Relaxed crystal structures

V3Pd (Pm-3n), relaxed in PBEsol:
{"group": "Pm-3n", "cell": {"a": 4.75}, "sites": [["V", "6c", 0.25, 0, 0.5], ["Pd", "2a", 0, 0, 0]]}
